Relaxed crystal structures

Mg7VO8 (Fm-3m), relaxed in r2SCAN+U:
{"group": "Fm-3m", "cell": {"a": 8.448}, "sites": [["V", "4a", 0, 0, 0], ["Mg", "4b", 0.5, 0.5, 0.5], ["Mg", "24d", 0, 0.25, 0.25], ["O", "8c", 0.25, 0.25, 0.25], ["O", "24e", 0.2538, 0, 0]]}

Mg6VO7 (R-3), relaxed in r2SCAN+U:
{"group": "R-3", "cell": {"a": 7.906, "c": 7.32}, "sites": [["V", "3a", 0, 0, 0], ["Mg", "18f", 0.4289, 0.1438, -0.0001], ["O", "3b", 0, 0, 0.5], ["O", "18f", 0.7582, 0.8054, 0.1698]]}

Mg3VO4 (Pm-3m), relaxed in r2SCAN+U:
{"group": "Pm-3m", "cell": {"a": 4.243}, "sites": [["V", "1a", 0, 0, 0], ["Mg", "3c", 0, 0.5, 0.5], ["O", "1b", 0.5, 0.5, 0.5], ["O", "3d", 0.5, 0, 0]]}

Mg3VO4 (Cmmm), relaxed in r2SCAN+U:
{"group": "Cmmm", "cell": {"a": 8.494, "b": 6.017, "c": 2.976}, "sites": [["V", "2a", 0, 0, 0], ["Mg", "2b", 0.5, 0, 0], ["Mg", "4f", 0.25, 0.25, 0.5], ["O", "4g", 0.2533, 0, 0], ["O", "4j", 0, 0.2586, 0.5]]}
